Relaxed surfaces of Ni3O4 (Cmmm)

Miller indices refer to the conventional cell with roughly a = 6.0 Å, b = 8.2 Å, c = 2.9 Å. A slab's termination, or an adsorbate's site, needn't be the most stable one. Unless it was free, the lattice is the bulk crystal's, which may come from another functional.

A (201) slab (18 Ni and 24 O atoms), relaxed in r2SCAN+U:
42
Lattice="5.809 0 0 0.0217 5.8089 0 0 0 24.6149" pbc="T T F"
O 1.277 1.278 6.968
Ni 2.891 0.107 7.194
O 4.537 1.345 7.195
Ni 0.112 2.899 7.199
O 1.362 4.539 7.202
Ni 0.033 0.037 7.271
O 4.525 4.507 7.334
O 5.752 5.731 9.11
Ni 4.427 1.524 9.216
O 5.757 3.102 9.224
Ni 1.546 4.419 9.219
Ni 4.431 4.414 9.221
O 3.125 5.744 9.225
O 3.112 3.097 9.401
O 4.365 4.347 11.1
Ni 3.031 0.125 11.279
O 4.356 1.71 11.282
Ni 0.139 3.029 11.279
Ni 3.041 3.027 11.28
O 1.729 4.347 11.282
O 1.716 1.707 11.456
O 2.972 2.959 13.159
O 2.959 0.319 13.333
Ni 1.647 1.638 13.335
Ni 4.549 1.637 13.336
O 0.332 2.955 13.333
Ni 1.656 4.54 13.336
O 0.322 0.319 13.515
O 1.577 1.568 15.214
Ni 3.145 0.246 15.399
Ni 0.255 0.253 15.394
O 4.738 1.564 15.39
Ni 0.261 3.139 15.396
O 1.583 4.731 15.391
O 4.763 4.746 15.505
O 0.161 0.16 17.281
Ni 4.648 4.635 17.344
O 3.323 0.136 17.42
Ni 4.568 1.777 17.421
O 0.142 3.323 17.413
Ni 1.786 4.567 17.416
O 3.402 3.395 17.647

A (010) slab (18 Ni and 24 O atoms), relaxed in r2SCAN+U with the first 14 atoms held:
42
Lattice="5.6937 0 0 0 5.9432 0 0 0 24.4176" pbc="T T F"
O 0 2.972 11.09
O 2.847 2.972 11.09
Ni 1.423 1.486 11.278
Ni 4.27 1.486 11.278
Ni 1.423 4.457 11.278
Ni 4.27 4.457 11.278
O 0 0 11.466
O 2.847 0 11.466
Ni 0 0 13.328
Ni 2.847 0 13.328
O 1.423 1.228 13.328
O 4.27 1.228 13.328
O 1.423 4.715 13.328
O 4.27 4.715 13.328
O 0 0 6.969
O 2.847 0 6.969
Ni 1.423 1.379 7.257
Ni 4.27 1.379 7.257
O 0 2.972 7.341
O 2.847 2.972 7.341
Ni 1.423 4.564 7.257
Ni 4.27 4.564 7.257
O 1.423 1.746 9.236
O 4.27 1.747 9.235
Ni 0 2.972 9.22
Ni 2.847 2.972 9.22
O 1.423 4.197 9.236
O 4.27 4.197 9.235
O 0.022 0 15.182
O 2.825 0 15.182
Ni 1.423 1.524 15.31
O 0.044 2.972 15.312
O 2.803 2.972 15.312
Ni 1.423 4.419 15.31
Ni 4.27 1.502 15.376
Ni 4.27 4.442 15.376
O 1.423 1.727 17.2
O 1.423 4.217 17.2
Ni 2.856 2.972 17.324
Ni 5.685 2.972 17.324
O 4.27 1.781 17.354
O 4.27 4.162 17.354
